Relaxed crystal structures

BaNi4F12 (Im-3), relaxed in r2SCAN:
{"group": "Im-3", "cell": {"a": 7.668}, "sites": [["Ba", "2a", 0, 0, 0], ["Ni", "8c", 0.25, 0.25, 0.25], ["F", "24g", 0, 0.2711, 0.2209]]}

NiF3 (R-3c), relaxed in r2SCAN:
{"group": "R-3c", "cell": {"a": 4.785, "c": 12.882}, "sites": [["Ni", "6b", 0, 0, 0], ["F", "18e", 0.6311, 0, 0.25]]}

NiF3 (Fd-3m), relaxed in r2SCAN:
{"group": "Fd-3m", "origin": 2, "cell": {"a": 9.822}, "sites": [["Ni", "16c", 0, 0, 0], ["F", "48f", 0.3174, 0.125, 0.125]]}

CaNi8F24 (Pm-3), relaxed in r2SCAN:
{"group": "Pm-3", "cell": {"a": 7.273}, "sites": [["Ca", "1a", 0, 0, 0], ["Ni", "8i", 0.2546, 0.2546, 0.2546], ["F", "12j", 0, 0.2824, 0.1927], ["F", "12k", 0.5, 0.2047, 0.305]]}

CaNi8F24 (R32), relaxed in r2SCAN:
{"group": "R32", "cell": {"a": 10.249, "c": 12.83}, "sites": [["Ca", "3a", 0, 0, 0], ["Ni", "6c", 0, 0, 0.2488], ["Ni", "18f", 0.1724, 0.3454, 0.0832], ["F", "18f", 0.8414, 0.8759, 0.1553], ["F", "18f", 0.1607, 0.1311, 0.3299], ["F", "9d", 0.2974, 0, 0], ["F", "9d", 0.7843, 0, 0], ["F", "9e", 0.7076, 0, 0.5], ["F", "9e", 0.194, 0, 0.5]]}

TlNi8F24 (Pm-3), relaxed in r2SCAN:
{"group": "Pm-3", "cell": {"a": 7.316}, "sites": [["Tl", "1a", 0, 0, 0], ["Ni", "8i", 0.2557, 0.2557, 0.2557], ["F", "12j", 0, 0.2778, 0.189], ["F", "12k", 0.5, 0.2039, 0.3052]]}

CuNi8F24 (Pmmm), relaxed in r2SCAN:
{"group": "Pmmm", "cell": {"a": 7.36, "b": 7.179, "c": 7.148}, "sites": [["Cu", "1e", 0, 0.5, 0], ["Ni", "8A", 0.2577, 0.2466, 0.2525], ["F", "4u", 0, 0.3072, 0.1856], ["F", "4w", 0.1929, 0, 0.2961], ["F", "4y", 0.2981, 0.1936, 0], ["F", "4v", 0.5, 0.1989, 0.3105], ["F", "4x", 0.3003, 0.5, 0.1969], ["F", "4z", 0.2037, 0.3051, 0.5]]}

CuNi8F24 (P1), relaxed in r2SCAN:
{"group": "P1", "cell": {"a": 7.167, "b": 7.168, "c": 7.196, "alpha": 86.12, "beta": 86.77, "gamma": 86.94}, "sites": [["Cu", "1a", 0, 0, 0], ["Ni", "1a", 0.2008, 0.6898, 0.6973], ["Ni", "1a", 0.2051, 0.2011, 0.6876], ["Ni", "1a", 0.2064, 0.6884, 0.2053], ["Ni", "1a", 0.2074, 0.2079, 0.2124], ["Ni", "1a", 0.6891, 0.2068, 0.2068], ["Ni", "1a", 0.6899, 0.7, 0.1989], ["Ni", "1a", 0.6974, 0.1995, 0.693], ["Ni", "1a", 0.6974, 0.6964, 0.6962], ["F", "1a", 0.1194, 0.2332, 0.9425], ["F", "1a", 0.1309, 0.4541, 0.2702], ["F", "1a", 0.1349, 0.9351, 0.7577], ["F", "1a", 0.1421, 0.7584, 0.4394], ["F", "1a", 0.2482, 0.9418, 0.1326], ["F", "1a", 0.2539, 0.6275, 0.9631], ["F", "1a", 0.2687, 0.4533, 0.6364], ["F", "1a", 0.2758, 0.1322, 0.4547], ["F", "1a", 0.4396, 0.1416, 0.7636], ["F", "1a", 0.4408, 0.7568, 0.6453], ["F", "1a", 0.4532, 0.2718, 0.1342], ["F", "1a", 0.4557, 0.6303, 0.2721], ["F", "1a", 0.6272, 0.9627, 0.2546], ["F", "1a", 0.6326, 0.2698, 0.4571], ["F", "1a", 0.6334, 0.7518, 0.9553], ["F", "1a", 0.6482, 0.439, 0.7582], ["F", "1a", 0.7535, 0.956, 0.6395], ["F", "1a", 0.7584, 0.1308, 0.9422], ["F", "1a", 0.7604, 0.652, 0.4378], ["F", "1a", 0.7616, 0.4432, 0.1432], ["F", "1a", 0.9381, 0.769, 0.1214], ["F", "1a", 0.9404, 0.1333, 0.2549], ["F", "1a", 0.9562, 0.635, 0.7537], ["F", "1a", 0.9623, 0.2511, 0.6264]]}
